Relaxed structures from a DFT study of gaseous CF3C≡CF; name: tetrafluoropropyne

They can include metastable forms and fragments. An ion may have rearranged or come apart. Learned potentials proposed many of the starting structures.

The neutral form of the molecule with SMILES FC#CC(F)(F)F (3 C and 4 F atoms, singlet), relaxed in ωB97X-D3(BJ):
7
pbc="F F F"
F 2.983 -0.063 0.11
C 1.713 -0.037 0.063
C 0.525 -0.012 0.02
C -0.941 0.02 -0.035
F -1.414 -0.865 -0.924
F -1.387 1.233 -0.393
F -1.479 -0.275 1.158

The cation of the molecule with SMILES FC#CC(F)(F)F (3 C and 4 F atoms, charge +1, doublet), relaxed in ωB97X-D3(BJ):
7
pbc="F F F"
F 2.972 -0.116 0.09
C 1.756 -0.064 0.033
C 0.519 -0.01 -0.03
C -1.014 0.042 -0.038
F -1.469 -0.837 -0.898
F -1.399 1.254 -0.355
F -1.365 -0.268 1.197

The anion of the molecule with SMILES FC#CC(F)(F)F (3 C and 4 F atoms, charge -1, doublet), relaxed in ωB97X-D3(BJ):
7
pbc="F F F"
F 2.881 -0.058 0.26
C 1.557 0.314 0.167
C 0.552 -0.483 0.019
C -0.832 -0.048 -0.08
F -1.423 -0.42 -1.264
F -1.1 1.299 0.009
F -1.635 -0.604 0.889
